Relaxed structures from a DFT study of these cases:
- Cl in place of one Ru atom in the top plane of the stepped Ru(10-15) surface
- Cl in place of one Ru atom 0.8 Å below the stepped Ru(10-15) surface
- Cl in place of one Ru atom 2.3 Å below the stepped Ru(10-15) surface
- Cl in place of one Ru atom 3.9 Å below the stepped Ru(10-15) surface

They can include metastable forms, forms that only their symmetry keeps from distorting, and reference structures, such as a clean host or a free molecule. Many lattices were held, and may come from another functional. Learned potentials proposed many of the starting structures, and made any amorphous part.

A slab (1 Cl and 77 Ru atoms), relaxed in rev-vdW-DF2 with the first 21 atoms held:
78
Lattice="12.5576 0 0 -0.8766 8.0795 0 0 0 23.3" pbc="T T F"
Ru 1.042 0.113 5.5
Ru 0.75 2.806 5.5
Ru 0.458 5.499 5.5
Ru 6.737 2.093 5.634
Ru 6.444 4.787 5.634
Ru 6.152 7.48 5.634
Ru 11.262 1.222 6.303
Ru 10.97 3.915 6.303
Ru 10.678 6.608 6.303
Ru 4.691 0.509 6.437
Ru 4.399 3.202 6.437
Ru 4.107 5.895 6.437
Ru 8.925 2.331 7.106
Ru 8.632 5.024 7.106
Ru 8.34 7.717 7.106
Ru 2.354 1.618 7.24
Ru 2.061 4.311 7.24
Ru 1.769 7.004 7.24
Ru 6.879 0.746 7.909
Ru 6.587 3.439 7.909
Ru 6.295 6.133 7.909
Ru 0.292 0.031 7.946
Ru 0.001 2.724 7.943
Ru -0.291 5.415 7.943
Ru 4.546 1.852 8.671
Ru 4.239 4.55 8.657
Ru 3.96 7.243 8.675
Ru 10.529 1.142 8.793
Ru 10.242 3.836 8.791
Ru 9.945 6.529 8.793
Ru 2.496 0.27 9.492
Ru 2.204 2.966 9.493
Ru 1.912 5.657 9.492
Ru 8.196 2.254 9.611
Ru 7.901 4.943 9.615
Ru 7.609 7.635 9.614
Ru -0.438 6.762 10.248
Ru 0.141 1.377 10.251
Ru -0.136 4.072 10.256
Ru 6.152 0.668 10.438
Ru 5.848 3.371 10.434
Ru 5.564 6.041 10.438
Ru 10.376 2.488 11.091
Ru 10.087 5.18 11.089
Ru 9.785 7.873 11.099
Ru 3.795 1.776 11.224
Ru 3.513 4.468 11.242
Ru 3.215 7.163 11.232
Ru 8.353 0.903 11.895
Ru 8.05 3.603 11.904
Ru 7.767 6.286 11.908
Ru 1.748 0.186 12.02
Ru 1.466 2.879 12.015
Ru 1.173 5.579 12.018
Ru 6.011 2.03 12.685
Ru 5.681 4.706 12.732
Ru 5.441 7.396 12.695
Ru 11.982 1.304 12.812
Ru 11.704 4 12.81
Ru 11.402 6.685 12.81
Ru 3.9 0.438 13.513
Ru 3.645 3.126 13.502
Ru 3.348 5.809 13.485
Ru 9.341 5.093 13.63
Ru 9.607 2.418 13.662
Ru 9.005 7.771 13.674
Ru 1.55 1.528 14.241
Ru 1.305 4.226 14.217
Ru 0.967 6.914 14.239
Ru 7.599 0.863 14.347
Ru 7.341 3.488 14.335
Ru 7.028 6.229 14.394
Ru 11.873 2.662 14.955
Ru 11.591 5.334 14.961
Ru 11.277 8.04 14.952
Ru 5.301 1.848 15.086
Ru 4.727 7.416 15.112
Cl 5.962 6.015 16.565

A slab (1 Cl and 77 Ru atoms), relaxed in rev-vdW-DF2 with the first 21 atoms held:
78
Lattice="12.5576 0 0 -0.8766 8.0795 0 0 0 23.3" pbc="T T F"
Ru 1.042 0.113 5.5
Ru 0.75 2.806 5.5
Ru 0.458 5.499 5.5
Ru 6.737 2.093 5.634
Ru 6.444 4.787 5.634
Ru 6.152 7.48 5.634
Ru 11.262 1.222 6.303
Ru 10.97 3.915 6.303
Ru 10.678 6.608 6.303
Ru 4.691 0.509 6.437
Ru 4.399 3.202 6.437
Ru 4.107 5.895 6.437
Ru 8.925 2.331 7.106
Ru 8.632 5.024 7.106
Ru 8.34 7.717 7.106
Ru 2.354 1.618 7.24
Ru 2.061 4.311 7.24
Ru 1.769 7.004 7.24
Ru 6.879 0.746 7.909
Ru 6.587 3.439 7.909
Ru 6.295 6.133 7.909
Ru 0.292 0.031 7.946
Ru 0.001 2.724 7.944
Ru -0.291 5.415 7.943
Ru 4.545 1.855 8.673
Ru 4.24 4.544 8.657
Ru 3.96 7.246 8.672
Ru 10.528 1.147 8.794
Ru 10.239 3.837 8.794
Ru 9.947 6.53 8.79
Ru 2.494 0.271 9.493
Ru 2.205 2.964 9.491
Ru 1.911 5.654 9.494
Ru 8.191 2.256 9.613
Ru 7.9 4.946 9.615
Ru 7.611 7.638 9.612
Ru 0.139 1.378 10.25
Ru -0.137 4.072 10.254
Ru -0.438 6.762 10.25
Ru 6.152 0.666 10.438
Ru 5.854 3.371 10.44
Ru 5.558 6.04 10.434
Ru 10.367 2.491 11.101
Ru 10.086 5.184 11.089
Ru 9.791 7.877 11.091
Ru 3.8 1.77 11.23
Ru 3.512 4.466 11.242
Ru 3.209 7.157 11.226
Ru 8.35 0.91 11.896
Ru 8.057 3.606 11.912
Ru 7.758 6.287 11.901
Ru 1.747 0.193 12.019
Ru 1.463 2.883 12.018
Ru 1.17 5.579 12.016
Ru 6.022 2.021 12.697
Ru 5.679 4.703 12.734
Ru 5.428 7.385 12.684
Ru 11.982 1.307 12.812
Ru 11.702 4.001 12.807
Ru 11.4 6.686 12.814
Ru 3.901 0.414 13.515
Ru 3.638 3.119 13.481
Ru 3.353 5.803 13.503
Ru 9.337 5.11 13.634
Ru 9.58 2.42 13.679
Ru 9.027 7.78 13.656
Ru 1.55 1.536 14.237
Ru 1.301 4.229 14.219
Ru 0.965 6.919 14.242
Ru 7.603 0.787 14.348
Ru 7.043 6.251 14.333
Ru 7.319 3.505 14.396
Ru 11.861 2.662 14.953
Ru 11.587 5.337 14.96
Ru 11.282 8.043 14.956
Ru 5.33 1.846 15.116
Ru 4.693 7.404 15.083
Cl 6.228 3.488 16.564

A slab (1 Cl and 77 Ru atoms), relaxed in rev-vdW-DF2 with the first 21 atoms held:
78
Lattice="12.5576 0 0 -0.8766 8.0795 0 0 0 23.3" pbc="T T F"
Ru 1.042 0.113 5.5
Ru 0.75 2.806 5.5
Ru 0.458 5.499 5.5
Ru 6.737 2.093 5.634
Ru 6.444 4.787 5.634
Ru 6.152 7.48 5.634
Ru 11.262 1.222 6.303
Ru 10.97 3.915 6.303
Ru 10.678 6.608 6.303
Ru 4.691 0.509 6.437
Ru 4.399 3.202 6.437
Ru 4.107 5.895 6.437
Ru 8.925 2.331 7.106
Ru 8.632 5.024 7.106
Ru 8.34 7.717 7.106
Ru 2.354 1.618 7.24
Ru 2.061 4.311 7.24
Ru 1.769 7.004 7.24
Ru 6.879 0.746 7.909
Ru 6.587 3.439 7.909
Ru 6.295 6.133 7.909
Ru 0.29 0.03 7.95
Ru -0.289 5.416 7.949
Ru 0.001 2.723 7.952
Ru 4.533 1.853 8.657
Ru 4.241 4.552 8.657
Ru 3.95 7.239 8.658
Ru 10.525 1.142 8.789
Ru 10.236 3.836 8.79
Ru 9.941 6.528 8.792
Ru 2.494 0.27 9.491
Ru 2.202 2.962 9.491
Ru 1.918 5.656 9.499
Ru 8.194 2.249 9.616
Ru 7.891 4.95 9.609
Ru 7.606 7.635 9.614
Ru 0.139 1.375 10.265
Ru -0.15 4.07 10.256
Ru -0.439 6.762 10.252
Ru 6.136 0.666 10.423
Ru 5.839 3.362 10.41
Ru 5.562 6.055 10.435
Ru 10.372 2.485 11.083
Ru 10.08 5.186 11.081
Ru 9.799 7.872 11.085
Ru 3.788 1.768 11.228
Ru 3.51 4.463 11.228
Ru 3.219 7.16 11.23
Ru 8.342 0.908 11.906
Ru 8.033 3.598 11.882
Ru 7.722 6.291 11.933
Ru 1.752 0.186 12.012
Ru 1.467 2.88 12.016
Ru 1.17 5.576 12.008
Ru 5.988 2.028 12.685
Ru 5.759 4.738 12.688
Ru 5.462 7.383 12.689
Ru 11.961 1.28 12.835
Ru 11.677 4.006 12.823
Ru 11.4 6.688 12.831
Ru 3.345 5.807 13.497
Ru 3.914 0.422 13.558
Ru 9.642 2.447 13.635
Ru 3.629 3.115 13.566
Ru 9.376 5.066 13.581
Ru 9.053 7.81 13.63
Ru 1.571 1.531 14.216
Ru 1.269 4.225 14.216
Ru 0.996 6.909 14.224
Ru 7.274 3.46 14.328
Ru 7.571 0.858 14.371
Ru 11.878 2.661 14.975
Ru 5.054 4.633 15.035
Ru 11.603 5.34 14.98
Ru 4.74 7.312 15.038
Ru 11.337 8.037 14.996
Ru 5.294 1.934 15.111
Cl 8.099 7.657 15.86

A slab (1 Cl and 77 Ru atoms), relaxed in rev-vdW-DF2 with the first 21 atoms held:
78
Lattice="12.5576 0 0 -0.8766 8.0795 0 0 0 23.3" pbc="T T F"
Ru 1.042 0.113 5.5
Ru 0.75 2.806 5.5
Ru 0.458 5.499 5.5
Ru 6.737 2.093 5.634
Ru 6.444 4.787 5.634
Ru 6.152 7.48 5.634
Ru 11.262 1.222 6.303
Ru 10.97 3.915 6.303
Ru 10.678 6.608 6.303
Ru 4.691 0.509 6.437
Ru 4.399 3.202 6.437
Ru 4.107 5.895 6.437
Ru 8.925 2.331 7.106
Ru 8.632 5.024 7.106
Ru 8.34 7.717 7.106
Ru 2.354 1.618 7.24
Ru 2.061 4.311 7.24
Ru 1.769 7.004 7.24
Ru 6.879 0.746 7.909
Ru 6.587 3.439 7.909
Ru 6.295 6.133 7.909
Ru 0.292 0.03 7.949
Ru -0.291 5.416 7.95
Ru 0.001 2.726 7.952
Ru 4.533 1.854 8.658
Ru 4.242 4.549 8.658
Ru 3.949 7.236 8.657
Ru 10.528 1.144 8.789
Ru 10.232 3.837 8.789
Ru 9.941 6.53 8.792
Ru 2.496 0.271 9.489
Ru 2.202 2.964 9.493
Ru 1.917 5.656 9.5
Ru 8.193 2.256 9.616
Ru 7.895 4.948 9.614
Ru 7.602 7.631 9.609
Ru 0.143 1.377 10.257
Ru -0.155 4.07 10.264
Ru -0.439 6.765 10.253
Ru 6.129 0.663 10.411
Ru 5.845 3.361 10.422
Ru 5.563 6.05 10.435
Ru 10.371 2.494 11.084
Ru 10.091 5.186 11.083
Ru 9.789 7.871 11.082
Ru 3.787 1.776 11.229
Ru 3.511 4.469 11.229
Ru 3.216 7.164 11.23
Ru 8.324 0.901 11.882
Ru 8.048 3.595 11.905
Ru 7.721 6.287 11.932
Ru 1.757 0.189 12.011
Ru 1.463 2.885 12.016
Ru 1.166 5.578 12.009
Ru 5.992 2 12.685
Ru 5.751 4.733 12.687
Ru 5.47 7.38 12.689
Ru 11.974 1.289 12.82
Ru 11.661 4.014 12.84
Ru 11.4 6.688 12.829
Ru 3.342 5.813 13.497
Ru 3.921 0.43 13.568
Ru 9.648 2.37 13.636
Ru 3.62 3.118 13.559
Ru 9.346 5.088 13.627
Ru 9.077 7.837 13.579
Ru 1.567 1.537 14.213
Ru 1.268 4.231 14.222
Ru 0.998 6.908 14.221
Ru 7.553 0.88 14.329
Ru 7.289 3.484 14.37
Ru 11.879 2.641 14.976
Ru 5.027 4.643 15.037
Ru 11.622 5.363 14.999
Ru 4.763 7.329 15.034
Ru 11.318 8.052 14.979
Ru 5.294 1.933 15.112
Cl 8.399 5.025 15.863

A slab (1 Cl and 77 Ru atoms), relaxed in rev-vdW-DF2 with the first 21 atoms held:
78
Lattice="12.5576 0 0 -0.8766 8.0795 0 0 0 23.3" pbc="T T F"
Ru 1.042 0.113 5.5
Ru 0.75 2.806 5.5
Ru 0.458 5.499 5.5
Ru 6.737 2.093 5.634
Ru 6.444 4.787 5.634
Ru 6.152 7.48 5.634
Ru 11.262 1.222 6.303
Ru 10.97 3.915 6.303
Ru 10.678 6.608 6.303
Ru 4.691 0.509 6.437
Ru 4.399 3.202 6.437
Ru 4.107 5.895 6.437
Ru 8.925 2.331 7.106
Ru 8.632 5.024 7.106
Ru 8.34 7.717 7.106
Ru 2.354 1.618 7.24
Ru 2.061 4.311 7.24
Ru 1.769 7.004 7.24
Ru 6.879 0.746 7.909
Ru 6.587 3.439 7.909
Ru 6.295 6.133 7.909
Ru 0.292 0.031 7.949
Ru 0.001 2.724 7.952
Ru -0.289 5.415 7.95
Ru 4.533 1.854 8.656
Ru 4.24 4.549 8.657
Ru 3.947 7.238 8.657
Ru 10.528 1.143 8.793
Ru 10.237 3.837 8.793
Ru 9.945 6.53 8.796
Ru 2.496 0.27 9.493
Ru 2.203 2.963 9.495
Ru 1.919 5.656 9.501
Ru 8.194 2.252 9.612
Ru 7.893 4.952 9.609
Ru 7.605 7.629 9.609
Ru -0.435 6.763 10.25
Ru 0.142 1.376 10.261
Ru -0.151 4.071 10.26
Ru 6.132 0.662 10.42
Ru 5.841 3.363 10.418
Ru 5.562 6.053 10.427
Ru 10.37 2.49 11.085
Ru 10.081 5.185 11.089
Ru 9.789 7.871 11.092
Ru 3.791 1.772 11.24
Ru 3.508 4.464 11.233
Ru 3.215 7.162 11.235
Ru 8.335 0.9 11.885
Ru 8.041 3.602 11.887
Ru 7.718 6.288 11.938
Ru 1.751 0.187 12.015
Ru 1.462 2.882 12.018
Ru 1.173 5.577 12.017
Ru 5.994 2.013 12.689
Ru 5.742 4.732 12.67
Ru 5.454 7.382 12.671
Ru 11.969 1.289 12.827
Ru 11.675 4.009 12.828
Ru 11.408 6.687 12.821
Ru 3.355 5.812 13.504
Ru 3.915 0.436 13.558
Ru 9.63 2.41 13.646
Ru 3.626 3.107 13.556
Ru 9.363 5.085 13.594
Ru 9.064 7.817 13.599
Ru 1.56 1.536 14.226
Ru 1.275 4.226 14.223
Ru 0.996 6.911 14.226
Ru 7.559 0.861 14.325
Ru 7.273 3.472 14.327
Ru 11.876 2.658 14.97
Ru 11.592 5.353 14.977
Ru 11.301 8.032 14.971
Ru 5.318 1.938 15.108
Ru 5.071 4.608 15.061
Ru 4.773 7.363 15.063
Cl 5.527 6.05 16.898

A slab (1 Cl and 77 Ru atoms), relaxed in rev-vdW-DF2 with the first 21 atoms held:
78
Lattice="12.5576 0 0 -0.8766 8.0795 0 0 0 23.3" pbc="T T F"
Ru 1.042 0.113 5.5
Ru 0.75 2.806 5.5
Ru 0.458 5.499 5.5
Ru 6.737 2.093 5.634
Ru 6.444 4.787 5.634
Ru 6.152 7.48 5.634
Ru 11.262 1.222 6.303
Ru 10.97 3.915 6.303
Ru 10.678 6.608 6.303
Ru 4.691 0.509 6.437
Ru 4.399 3.202 6.437
Ru 4.107 5.895 6.437
Ru 8.925 2.331 7.106
Ru 8.632 5.024 7.106
Ru 8.34 7.717 7.106
Ru 2.354 1.618 7.24
Ru 2.061 4.311 7.24
Ru 1.769 7.004 7.24
Ru 6.879 0.746 7.909
Ru 6.587 3.439 7.909
Ru 6.295 6.133 7.909
Ru 0.296 0.025 7.947
Ru 0.004 2.728 7.946
Ru -0.292 5.416 7.947
Ru 4.54 1.854 8.662
Ru 4.246 4.552 8.663
Ru 3.956 7.238 8.666
Ru 10.52 1.141 8.795
Ru 10.236 3.84 8.791
Ru 9.946 6.526 8.792
Ru 2.501 0.267 9.495
Ru 2.208 2.966 9.494
Ru 1.918 5.657 9.494
Ru 8.182 2.253 9.626
Ru 7.884 4.941 9.601
Ru 7.6 7.637 9.624
Ru 0.214 1.384 10.186
Ru -0.139 4.072 10.253
Ru -0.431 6.761 10.253
Ru 6.15 0.665 10.437
Ru 5.851 3.36 10.431
Ru 5.554 6.052 10.434
Ru 10.311 2.549 11.08
Ru 10.076 5.181 11.082
Ru 9.742 7.799 11.079
Ru 3.793 1.77 11.25
Ru 3.499 4.454 11.239
Ru 3.204 7.171 11.243
Ru 8.357 0.907 11.939
Ru 8.044 3.588 11.919
Ru 7.747 6.299 11.918
Ru 1.799 0.159 12.04
Ru 1.502 2.918 12.039
Ru 1.166 5.573 12.03
Cl 11.797 1.278 12.281
Ru 6.008 2.017 12.704
Ru 5.698 4.705 12.708
Ru 5.418 7.396 12.704
Ru 11.689 4.074 12.833
Ru 11.415 6.605 12.834
Ru 3.342 5.809 13.548
Ru 3.923 0.43 13.564
Ru 3.636 3.115 13.56
Ru 9.361 5.104 13.618
Ru 9.573 2.452 13.772
Ru 9.001 7.737 13.769
Ru 1.544 1.528 14.227
Ru 1.276 4.222 14.245
Ru 0.985 6.915 14.246
Ru 7.56 0.818 14.385
Ru 7.266 3.499 14.384
Ru 6.969 6.22 14.381
Ru 11.801 2.645 14.916
Ru 11.219 8.031 14.911
Ru 11.622 5.348 15.04
Ru 5.318 1.94 15.13
Ru 5.031 4.634 15.131
Ru 4.73 7.321 15.125

A slab (1 Cl and 77 Ru atoms), relaxed in rev-vdW-DF2 with the first 21 atoms held:
78
Lattice="12.5576 0 0 -0.8766 8.0795 0 0 0 23.3" pbc="T T F"
Ru 1.042 0.113 5.5
Ru 0.75 2.806 5.5
Ru 0.458 5.499 5.5
Ru 6.737 2.093 5.634
Ru 6.444 4.787 5.634
Ru 6.152 7.48 5.634
Ru 11.262 1.222 6.303
Ru 10.97 3.915 6.303
Ru 10.678 6.608 6.303
Ru 4.691 0.509 6.437
Ru 4.399 3.202 6.437
Ru 4.107 5.895 6.437
Ru 8.925 2.331 7.106
Ru 8.632 5.024 7.106
Ru 8.34 7.717 7.106
Ru 2.354 1.618 7.24
Ru 2.061 4.311 7.24
Ru 1.769 7.004 7.24
Ru 6.879 0.746 7.909
Ru 6.587 3.439 7.909
Ru 6.295 6.133 7.909
Ru -0.292 5.417 7.949
Ru 0.287 0.035 7.951
Ru -0.004 2.718 7.951
Ru 4.535 1.855 8.658
Ru 4.24 4.548 8.665
Ru 3.947 7.239 8.666
Ru 10.537 1.143 8.812
Ru 10.236 3.832 8.79
Ru 9.944 6.534 8.789
Ru 2.495 0.272 9.489
Ru 2.204 2.964 9.489
Ru 1.91 5.657 9.491
Ru 8.201 2.25 9.612
Ru 7.895 4.944 9.608
Ru 7.615 7.641 9.611
Ru -0.149 4.064 10.24
Ru -0.442 6.769 10.24
Ru 0.126 1.374 10.255
Ru 6.143 0.666 10.43
Ru 5.845 3.359 10.427
Ru 5.551 6.052 10.427
Ru 10.397 2.467 11.088
Ru 10.051 5.179 11.064
Ru 9.807 7.899 11.088
Ru 3.793 1.773 11.239
Ru 3.49 4.453 11.24
Ru 3.19 7.17 11.238
Ru 8.355 0.906 11.891
Ru 8.051 3.595 11.895
Ru 7.755 6.292 11.896
Ru 1.722 0.186 12.006
Ru 1.43 2.878 12.007
Ru 1.166 5.575 12.021
Ru 6.016 2.013 12.687
Ru 5.725 4.707 12.698
Ru 5.416 7.403 12.692
Ru 11.689 4.031 12.785
Ru 11.404 6.652 12.786
Ru 3.351 5.812 13.536
Ru 3.91 0.425 13.552
Ru 9.688 2.408 13.623
Ru 3.62 3.114 13.551
Ru 9.357 5.104 13.625
Ru 9.103 7.806 13.618
Ru 1.44 1.52 14.114
Ru 1.251 4.22 14.208
Ru 0.958 6.917 14.208
Ru 7.308 3.504 14.348
Ru 7.011 6.226 14.347
Ru 7.566 0.821 14.353
Ru 11.825 2.621 14.912
Ru 11.238 8.06 14.912
Ru 11.572 5.345 14.978
Ru 5.338 1.939 15.1
Ru 5.056 4.633 15.105
Ru 4.759 7.329 15.11
Cl 11.128 1.209 16.712

A slab (1 Cl and 77 Ru atoms), relaxed in rev-vdW-DF2 with the first 21 atoms held:
78
Lattice="12.5576 0 0 -0.8766 8.0795 0 0 0 23.3" pbc="T T F"
Ru 1.042 0.113 5.5
Ru 0.75 2.806 5.5
Ru 0.458 5.499 5.5
Ru 6.737 2.093 5.634
Ru 6.444 4.787 5.634
Ru 6.152 7.48 5.634
Ru 11.262 1.222 6.303
Ru 10.97 3.915 6.303
Ru 10.678 6.608 6.303
Ru 4.691 0.509 6.437
Ru 4.399 3.202 6.437
Ru 4.107 5.895 6.437
Ru 8.925 2.331 7.106
Ru 8.632 5.024 7.106
Ru 8.34 7.717 7.106
Ru 2.354 1.618 7.24
Ru 2.061 4.311 7.24
Ru 1.769 7.004 7.24
Ru 6.879 0.746 7.909
Ru 6.587 3.439 7.909
Ru 6.295 6.133 7.909
Ru 0.29 0.029 7.951
Ru -0.009 2.725 7.953
Ru -0.302 5.415 7.953
Ru 4.307 4.554 8.621
Ru 4.536 1.856 8.671
Ru 3.952 7.24 8.672
Ru 10.523 1.142 8.798
Ru 10.238 3.835 8.797
Ru 9.94 6.533 8.799
Ru 2.493 0.271 9.496
Ru 2.159 2.901 9.492
Ru 1.853 5.709 9.494
Ru 8.182 2.263 9.624
Ru 7.898 4.944 9.625
Ru 7.601 7.626 9.625
Ru 0.13 1.373 10.259
Ru -0.151 4.071 10.277
Ru -0.45 6.765 10.256
Ru 6.136 0.666 10.449
Ru 5.917 3.331 10.439
Ru 5.614 6.094 10.437
Cl 3.358 4.453 10.731
Ru 10.364 2.484 11.098
Ru 10.074 5.183 11.099
Ru 9.775 7.877 11.109
Ru 3.802 1.702 11.27
Ru 3.199 7.239 11.269
Ru 8.334 0.903 11.925
Ru 8.062 3.603 11.921
Ru 7.765 6.289 11.919
Ru 1.747 0.19 12.039
Ru 1.41 2.857 12.065
Ru 1.112 5.594 12.066
Ru 5.994 2.025 12.719
Ru 5.702 4.706 12.729
Ru 5.411 7.39 12.718
Ru 11.987 1.317 12.831
Ru 11.403 6.679 12.834
Ru 11.677 3.996 12.851
Ru 3.919 0.426 13.569
Ru 3.639 3.103 13.627
Ru 3.345 5.831 13.623
Ru 9.628 2.4 13.657
Ru 9.336 5.105 13.663
Ru 9.041 7.798 13.667
Ru 1.284 4.227 14.25
Ru 1.553 1.536 14.265
Ru 0.971 6.912 14.266
Ru 7.554 0.821 14.379
Ru 7.273 3.517 14.375
Ru 6.978 6.204 14.375
Ru 11.876 2.659 15
Ru 11.587 5.347 15.001
Ru 11.253 8.038 14.979
Ru 5.326 1.952 15.145
Ru 5.036 4.634 15.132
Ru 4.744 7.313 15.144
